Relaxed point defects in TeSeMg2 (I-42d)

Each is one defect in a periodic cell, named by the atoms that it adds and removes. Nearby atoms may have rearranged, and its site needn't be the most stable one. Unless it was free, the lattice is the bulk crystal's, which may come from another functional.

Sb in place of one Te atom (Mg24SbSe12Te11, charge +3), relaxed in HSE06:
48
Lattice="3.095 -9.285 -6.1576 3.095 9.285 -6.1576 9.285 -3.095 6.1576" pbc="T T T"
Te 5.991 2.427 -9.653
Te 6.171 -2.866 -9.445
Se 9.315 -0.123 -9.265
Mg 4.739 -4.622 -7.818
Mg 7.661 -1.376 -7.685
Mg 4.485 1.101 -7.597
Se 6.29 -6.064 -6.299
Te 9.268 -3.067 -6.214
Te 3.192 3.079 -6.232
Te 3.106 -3.198 -6.092
Se 6.162 -0.06 -6.091
Te 9.406 2.909 -6.053
Se 6.296 6.1 -6.133
Se 12.377 -0.229 -6.015
Sb 14.347 -2.049 -5.776
Mg 7.68 -4.638 -4.645
Mg 4.776 -1.577 -4.555
Mg 7.487 1.525 -4.568
Mg 4.757 4.646 -4.613
Mg 5.41 -7.481 -4.479
Mg 13.409 -4.56 -4.524
Mg 10.768 -1.664 -4.424
Te 9.272 -6.365 -3.11
Se 6.214 -3.17 -3.097
Te 3.071 0.063 -3.064
Se 6.196 3.175 -3.105
Te 9.219 0.056 -3.013
Se 12.44 3.011 -3.04
Se 12.065 -3.212 -2.869
Mg 10.831 -10.107 -2.109
Mg 1.962 -2.053 -1.848
Mg 7.714 -8.018 -1.604
Mg 7.748 -1.736 -1.55
Mg 4.733 1.731 -1.579
Mg 7.73 4.558 -1.589
Mg 10.849 1.674 -1.494
Mg 10.651 -4.69 -1.376
Mg 5.086 -4.345 -1.202
Se 9.311 3.202 -0.127
Se 9.208 -3.141 0.035
Te 6.186 -0.028 -0.036
Mg 7.937 1.625 1.308
Mg 10.715 -1.569 1.386
Mg 4.6 -1.602 1.543
Mg 10.674 -7.788 1.551
Mg 7.964 -4.667 1.632
Se 9.533 0.252 2.775
Te 6.35 -3.022 3.178

Sb in place of one Te atom (Mg24SbSe12Te11, charge +2, atomic moments summing to 0.5 μB), relaxed in HSE06:
48
Lattice="3.095 -9.285 -6.1576 3.095 9.285 -6.1576 9.285 -3.095 6.1576" pbc="T T T"
Te 5.99 2.547 -9.575
Te 6.191 -2.999 -9.339
Mg 4.67 -4.704 -7.765
Mg 7.698 -1.368 -7.711
Mg 4.479 1.169 -7.61
Se 6.33 -6.026 -6.289
Te 9.3 -3.04 -6.218
Se 12.308 -0.038 -6.174
Te 3.127 3.085 -6.186
Se 6.235 6.129 -6.167
Te 3.086 -3.144 -6.101
Se 6.164 -0.038 -6.13
Te 9.298 2.992 -6.141
Sb 15.059 -2.409 -5.527
Mg 5.299 -7.638 -4.718
Mg 7.668 -4.567 -4.64
Mg 10.929 -1.569 -4.577
Mg 4.76 -1.531 -4.59
Mg 7.525 1.516 -4.595
Mg 4.779 4.619 -4.612
Mg 13.541 -4.61 -4.473
Se 6.217 -9.373 -3.144
Te 9.245 -6.253 -3.118
Se 6.19 -3.095 -3.112
Te 9.269 0.025 -3.071
Te 3.063 0.089 -3.056
Se 12.4 3.024 -3.07
Se 6.231 3.148 -3.108
Se 12.127 -3.16 -2.949
Mg 10.779 -10.365 -1.753
Mg 1.869 -1.988 -1.843
Mg 7.708 -7.952 -1.605
Mg 7.753 -1.707 -1.56
Mg 4.74 1.755 -1.573
Mg 10.816 1.684 -1.505
Mg 7.752 4.518 -1.544
Mg 10.689 -4.608 -1.438
Mg 4.929 -4.365 -1.36
Se 9.219 -3.117 0.022
Te 6.189 -0.012 -0.03
Se 9.31 3.153 -0.031
Mg 7.903 1.591 1.446
Mg 10.604 -7.788 1.462
Mg 7.915 -4.686 1.548
Mg 4.591 -1.607 1.539
Mg 10.64 -1.538 1.462
Se 9.364 0.11 2.971
Te 6.313 -3.099 3.135

Sb in place of one Te atom (Mg24SbSe12Te11, charge +1), relaxed in HSE06:
48
Lattice="3.095 -9.285 -6.1576 3.095 9.285 -6.1576 9.285 -3.095 6.1576" pbc="T T T"
Te 6.315 -2.37 -9.844
Mg 7.78 -1.148 -7.74
Mg 4.601 1.484 -7.72
Mg 4.4 -5.06 -7.477
Te 9.203 -3.026 -6.256
Se 6.225 -6.204 -6.178
Te 3.155 -3.021 -6.216
Se 6.139 0.079 -6.192
Se 12.443 -0.025 -6.091
Sb 3.351 8.848 -5.828
Mg 13.221 -4.417 -4.817
Mg 4.788 4.736 -4.734
Mg 4.936 -7.792 -4.553
Mg 7.605 -4.617 -4.648
Mg 4.873 -1.516 -4.615
Mg 10.82 -1.413 -4.632
Mg 7.486 1.645 -4.642
Te 3.178 -6.211 -3.101
Te 9.329 -6.156 -3.106
Se 6.241 -3.089 -3.112
Se 12.212 -2.915 -3.065
Te 3.082 -0.071 -3.069
Te 9.162 0.103 -3.068
Se 6.025 3.154 -3.119
Se 6.405 -9.244 -3.036
Te 9.327 6.056 -3.008
Mg 4.784 -4.546 -1.58
Mg 4.634 1.642 -1.559
Mg 10.802 1.757 -1.567
Mg 7.603 4.433 -1.567
Mg 7.881 -7.863 -1.49
Mg 10.794 -4.425 -1.549
Mg 1.675 -1.916 -1.538
Mg 7.743 -1.71 -1.534
Mg 10.737 -10.852 -1.38
Te 6.256 -6.231 0.024
Se 3.294 -3.192 -0.011
Se 9.272 -3.093 0.02
Te 6.181 -0.037 0.014
Te 12.301 0.055 0.026
Se 9.119 3.015 -0.033
Mg 10.778 -7.742 1.531
Mg 7.966 -4.694 1.554
Mg 4.56 -1.613 1.59
Mg 10.686 -1.604 1.559
Mg 7.866 1.443 1.603
Se 9.347 -6.262 3.054
Se 9.216 -0.187 3.189

Sb in place of one Te atom (Mg24SbSe12Te11, atomic moments summing to 0.5 μB), relaxed in HSE06:
48
Lattice="3.095 -9.285 -6.1576 3.095 9.285 -6.1576 9.285 -3.095 6.1576" pbc="T T T"
Te 6.163 -2.999 -9.341
Mg 4.658 -4.732 -7.757
Mg 7.716 -1.331 -7.744
Mg 4.634 1.381 -7.725
Se 6.24 -6.088 -6.229
Te 9.281 -3.05 -6.214
Se 6.174 0.01 -6.167
Sb 3.164 9.211 -6.155
Se 12.336 0.058 -6.122
Te 9.309 3.092 -6.123
Se 6.284 6.099 -6.112
Mg 4.876 -7.666 -4.737
Mg 13.616 -4.645 -4.743
Mg 7.602 -4.587 -4.641
Mg 4.797 -1.532 -4.614
Mg 10.962 -1.524 -4.618
Mg 7.558 1.551 -4.623
Mg 4.783 4.634 -4.623
Se 6.188 -9.247 -3.116
Te 3.123 -6.219 -3.111
Te 9.278 -6.168 -3.09
Se 6.188 -3.089 -3.087
Se 12.351 -3.085 -3.108
Te 9.249 -0.005 -3.07
Se 6.166 3.092 -3.091
Se 12.407 3.073 -3.055
Te 3.066 -0.024 -3.046
Te 9.347 6.195 -3.009
Mg 7.722 -7.879 -1.556
Mg 4.688 -4.529 -1.556
Mg 7.714 4.474 -1.564
Mg 10.821 -4.46 -1.541
Mg 1.628 -1.837 -1.465
Mg 7.715 -1.716 -1.519
Mg 4.637 1.705 -1.547
Mg 10.826 1.696 -1.548
Mg 10.814 -10.612 -1.409
Te 12.382 -6.171 -0.015
Se 9.277 -3.092 0.012
Te 6.155 -0.018 0.015
Te 12.362 -0.021 0.001
Se 9.197 3.018 -0.04
Mg 10.691 -7.728 1.548
Mg 7.935 -4.645 1.578
Mg 4.494 -1.575 1.59
Mg 10.652 -1.557 1.569
Mg 7.865 1.503 1.567
Se 9.277 -0.01 3.124
